Relaxed point defects in Pr3Pd6Ga2 (Immm)

Each is one defect in a periodic cell, named by the atoms that it adds and removes. Nearby atoms may have rearranged, and its site needn't be the most stable one. Unless it was free, the lattice is the bulk crystal's, which may come from another functional.

One interstitial H atom (Ga4HPd12Pr6), relaxed in r2SCAN with the lattice free:
23
Lattice="-0.0009 -0.0014 -8.1529 -0.0601 -7.2436 12.2281 -7.4984 3.5603 6.1144" pbc="T T T"
Pr -1.918 -0.018 -4.093
Pr -1.922 -0.019 0.009
Pd -4.793 1.39 0.002
Pd -2.743 -2.234 2.037
Pd -0.019 -1.396 2.03
Ga -4.345 -0.081 2.038
Ga -3.231 -3.701 4.059
Pd -4.796 -1.496 4.09
Pd -4.782 1.404 4.068
Pd -7.495 2.238 4.079
Pd -0.06 -5.844 6.108
Pd -2.836 -5.142 6.112
H -1.091 -2.646 6.112
Pd -2.801 -2.232 6.106
Pr -7.513 -0.067 6.13
Ga -4.341 -0.024 6.108
Pd -4.789 -1.498 8.133
Ga -3.243 -3.69 8.162
Pd -7.545 -2.29 8.151
Pd -2.776 -5.123 10.184
Pr -5.63 -3.64 10.204
Pr -7.51 -0.063 10.171
Pr -5.642 -3.65 14.25
